Relaxed point defects in ErPdGa (Pnma)

Each is one defect in a periodic cell, named by the atoms that it adds and removes. Nearby atoms may have rearranged, and its site needn't be the most stable one. Unless it was free, the lattice is the bulk crystal's, which may come from another functional.

One interstitial H atom (Er8Ga8HPd8), relaxed in r2SCAN with the lattice free:
25
Lattice="13.7735 0 0.1044 20.6603 4.4064 0.1566 20.7192 0 7.7122" pbc="T T T"
Ga 22.894 3.308 0.717
Ga 29.781 3.296 0.769
Pd 18.731 3.309 0.85
Pd 25.618 3.295 0.903
Er 13.898 1.099 1.617
Er 20.831 1.099 1.65
Er 17.331 1.099 2.402
Er 24.225 1.099 2.376
Pd 29.083 3.298 3.244
Pd 35.97 3.307 3.296
Ga 26.372 3.325 3.367
Ga 33.259 3.28 3.419
Ga 21.943 1.099 4.498
Pd 19.197 1.099 4.62
H 24.371 1.099 4.559
Ga 28.766 1.099 4.582
Pd 26.127 1.099 4.665
Er 37.834 3.245 5.531
Er 30.947 3.36 5.479
Er 34.397 3.293 6.281
Er 41.284 3.312 6.333
Pd 29.6 1.099 7.036
Pd 36.414 1.099 7.133
Ga 25.456 1.099 7.21
Ga 32.301 1.099 7.185
